Relaxed structures from a DFT study of these cases:
- the sublimation In2(C6H9F3NO)2(Me)4(s) → In2(C6H9F3NO)2(Me)4(g) (C6H9F3NO has SMILES CC(C)(C)N=C([O-])C(F)(F)F); molecular crystal, 2 formula units per primitive cell, hypothetical packing copied from the Al analogue, an ordered model of a disordered crystal
- the sublimation 1/2 In2(C6H9F3NO)2(Me)4(s) → InC8F3H15NO(g) (C6H9F3NO has SMILES CC(C)(C)N=C([O-])C(F)(F)F); molecular crystal, 2 formula units per primitive cell, hypothetical packing copied from the Al analogue, an ordered model of a disordered crystal
- solid In2(C6H9F3NO)2(Me)4 (C6H9F3NO has SMILES CC(C)(C)N=C([O-])C(F)(F)F); molecular crystal, 2 formula units per primitive cell, hypothetical packing copied from the Al analogue, an ordered model of a disordered crystal
- gaseous In2(C6H9F3NO)2(Me)4 (C6H9F3NO has SMILES CC(C)(C)N=C([O-])C(F)(F)F); 2 formula units per primitive cell, hypothetical packing copied from the Al analogue, an ordered model of a disordered crystal
- gaseous InC8F3H15NO, the monomer of In2(C6H9F3NO)2(Me)4 (C6H9F3NO has SMILES CC(C)(C)N=C([O-])C(F)(F)F); 2 formula units per primitive cell, hypothetical packing copied from the Al analogue, an ordered model of a disordered crystal

They can include metastable forms, forms that only their symmetry keeps from distorting, and reference structures, such as a clean host or a free molecule. Many lattices were held, and may come from another functional.

The crystal (InC8F3H15NO), relaxed in rev-vdW-DF2 with the lattice free:
{"group": "P2_1/c", "cell": {"a": 6.684, "b": 15.262, "c": 12.5, "beta": 114.57}, "sites": [["C", "4e", 0.0901, 0.5976, 0.7459], ["C", "4e", 0.1829, 0.6143, 0.1965], ["C", "4e", 0.2594, 0.2098, 0.1293], ["C", "4e", 0.282, 0.1091, 0.1366], ["C", "4e", 0.319, 0.0051, 0.6062], ["C", "4e", 0.3796, 0.5826, 0.1731], ["C", "4e", 0.4062, 0.6192, 0.5243], ["C", "4e", 0.4367, 0.6489, 0.0976], ["F", "4e", 0.1398, 0.2369, 0.0167], ["F", "4e", 0.1511, 0.2381, 0.1947], ["F", "4e", 0.4547, 0.2463, 0.6682], ["H", "4e", 0.0363, 0.6201, 0.1125], ["H", "4e", 0.0896, 0.1017, 0.8018], ["H", "4e", 0.1334, 0.5439, 0.8102], ["H", "4e", 0.1465, 0.5672, 0.2528], ["H", "4e", 0.1527, 0.6596, 0.7922], ["H", "4e", 0.1803, 0.5041, 0.0199], ["H", "4e", 0.2142, 0.6785, 0.2399], ["H", "4e", 0.2709, 0.0541, 0.656], ["H", "4e", 0.2989, 0.6531, 0.0099], ["H", "4e", 0.3158, 0.6744, 0.469], ["H", "4e", 0.4154, 0.1281, 0.4138], ["H", "4e", 0.4162, 0.5658, 0.4679], ["H", "4e", 0.4269, 0.1406, 0.917], ["H", "4e", 0.4595, 0.031, 0.5916], ["H", "4e", 0.4651, 0.715, 0.1356], ["In", "4e", 0.2299, 0.5711, 0.6222], ["N", "4e", 0.4305, 0.0617, 0.2157], ["O", "4e", 0.1206, 0.0695, 0.0518]]}

A free molecule (16 C, 6 F, 30 H, 2 In, 2 N and 2 O atoms), relaxed in rev-vdW-DF2:
58
pbc="F F F"
H -4.326 2.275 1.321
H -4.829 2.587 3.006
H -4.116 1.012 2.569
H -1.742 4.645 2.734
H -3.502 4.626 2.936
H -2.796 4.335 1.326
H -2.372 1.273 4.363
H -3.108 2.834 4.818
H -1.364 2.743 4.455
H 4.326 -2.275 -1.321
H 4.829 -2.587 -3.006
H 4.116 -1.012 -2.569
H 1.742 -4.645 -2.734
H 3.502 -4.626 -2.936
H 2.796 -4.335 -1.326
H 2.372 -1.273 -4.363
H 3.108 -2.834 -4.818
H 1.364 -2.743 -4.455
H -1.708 -2.656 1.737
H -2.545 -1.528 2.849
H -0.768 -1.437 2.654
H -2.904 -0.225 -1.993
H -2.366 1.428 -1.552
H -3.941 0.812 -0.965
H 1.708 2.656 -1.737
H 2.545 1.528 -2.849
H 0.768 1.437 -2.654
H 2.904 0.225 1.993
H 2.366 -1.428 1.552
H 3.941 -0.812 0.965
F 0.345 3.62 3.085
F 1.718 2.873 1.56
F 0.138 4.283 0.994
F -0.345 -3.62 -3.085
F -1.718 -2.873 -1.56
F -0.138 -4.283 -0.994
C -0.529 2.031 1.468
C 0.529 -2.031 -1.468
N -1.757 1.866 1.838
N 1.757 -1.866 -1.838
O 0.006 1.135 0.688
O -0.006 -1.135 -0.688
C 0.419 3.207 1.787
C -0.419 -3.207 -1.787
C -4.072 2.096 2.377
C -2.663 4.152 2.404
C -2.352 2.357 4.174
C 4.072 -2.096 -2.377
C 2.663 -4.152 -2.404
C 2.352 -2.357 -4.174
C -2.669 2.643 2.696
C 2.669 -2.643 -2.696
C -1.717 -1.633 2.135
C -2.905 0.536 -1.203
C 1.717 1.633 -2.135
C 2.905 -0.536 1.203
In -1.882 -0.207 0.536
In 1.882 0.207 -0.536

A free molecule (16 C, 6 F, 30 H, 2 In, 2 N and 2 O atoms), relaxed in rev-vdW-DF2:
58
pbc="F F F"
H -0.82 2 4.426
H -1.875 0.602 4.086
H -2.483 1.962 5.069
H -4.235 2.388 1.78
H -4.473 2.212 3.542
H -3.878 0.831 2.583
H -3.117 4.2 3.853
H -2.662 4.395 2.141
H -1.405 4.305 3.407
H 1.594 -4.463 -1.343
H 3.333 -4.665 -1.686
H 2.801 -3.545 -0.402
H 3.032 -3.931 -4.188
H 1.292 -3.943 -3.86
H 2.06 -2.48 -4.538
H 4.665 -2.824 -2.777
H 3.883 -1.269 -3.181
H 4.157 -1.719 -1.472
H -1.456 -2.442 0.82
H -2.498 -1.68 2.058
H -0.749 -1.312 2.021
H -2.741 2.079 -1.626
H -4.213 1.351 -0.911
H -3.346 0.505 -2.231
H 1.567 1.655 -3.048
H 2.32 2.759 -1.854
H 3.313 1.512 -2.672
H 1.6 -1.394 1.365
H 3.316 -0.924 1.201
H 2.166 0.183 2.007
F 0.685 3.273 3.096
F 1.762 3.053 1.209
F 0.126 4.503 1.354
F -0.779 -2.426 -3.955
F -1.995 -2.314 -2.135
F -0.492 -3.886 -2.329
C -0.477 2.184 1.265
C 0.3 -1.621 -1.97
N -1.63 1.891 1.769
N 1.585 -1.749 -1.946
O -0.088 1.548 0.194
O -0.226 -0.548 -1.446
C 0.526 3.257 1.74
C -0.741 -2.571 -2.598
C -1.851 1.695 4.207
C -3.832 1.926 2.695
C -2.378 3.912 3.089
C 2.556 -3.938 -1.401
C 2.191 -3.317 -3.834
C 3.889 -2.108 -2.467
C -2.382 2.383 2.937
C 2.511 -2.791 -2.426
C -1.63 -1.526 1.4
C -3.226 1.136 -1.342
C 2.323 1.737 -2.255
C 2.283 -0.55 1.197
In -1.96 0.152 0.087
In 1.804 0.343 -0.706

A free molecule (8 C, 3 F, 15 H, 1 In, 1 N and 1 O atoms), relaxed in rev-vdW-DF2:
29
pbc="F F F"
H -1.407 -1.812 0.715
H -0.532 -2.083 2.247
H 0.35 -2.159 0.703
H -1.109 1.592 2.334
H -1.461 0.015 3.062
H -2.245 0.476 1.529
H 1.991 -0.443 1.52
H 1.127 -0.375 3.08
H 1.437 1.125 2.166
H 2.775 -1.273 -3.205
H 2.71 -1.977 -1.565
H 2.977 -0.217 -1.77
H -1.58 -1.505 -3.865
H -2.34 -0.694 -2.459
H -1.806 -2.401 -2.337
F 0.397 3.003 1.197
F 0.101 3.878 -0.781
F -1.613 3.036 0.292
O 0.121 1.549 -1.925
C -0.045 1.489 -0.649
N -0.034 0.318 -0.06
C -0.285 2.861 0.018
C -0.457 -1.637 1.244
C -1.31 0.539 2.105
C 1.182 0.062 2.07
C -0.158 -0.131 1.34
C 2.455 -1.096 -2.17
C -1.577 -1.418 -2.771
In 0.335 -0.722 -2.063

A free molecule (8 C, 3 F, 15 H, 1 In, 1 N and 1 O atoms), relaxed in rev-vdW-DF2:
29
pbc="F F F"
H 2.271 -1.162 -0.279
H 1.817 -2.741 0.416
H 2.042 -1.33 1.482
H -1.336 -1.551 -1.23
H -0.149 -2.883 -1.153
H 0.326 -1.318 -1.858
H -0.34 -1.806 2.405
H -0.651 -3.09 1.224
H -1.733 -1.675 1.298
H 1.957 1.367 -2.905
H 2.386 2.146 -1.349
H 1.677 3.116 -2.68
H -2.596 0.908 -2.597
H -2.693 2.662 -2.276
H -2.946 1.494 -0.939
F 0.38 2.074 3.347
F -1.15 0.507 3.223
F 0.99 -0.007 3.108
O -0.187 2.323 0.825
C -0.025 1.1 1.195
N 0.008 0.158 0.284
C 0.057 0.919 2.727
C 1.67 -1.653 0.502
C -0.274 -1.793 -1.064
C -0.685 -2.001 1.384
C 0.182 -1.307 0.323
C 1.668 2.139 -2.179
C -2.383 1.694 -1.86
In -0.284 1.706 -1.374
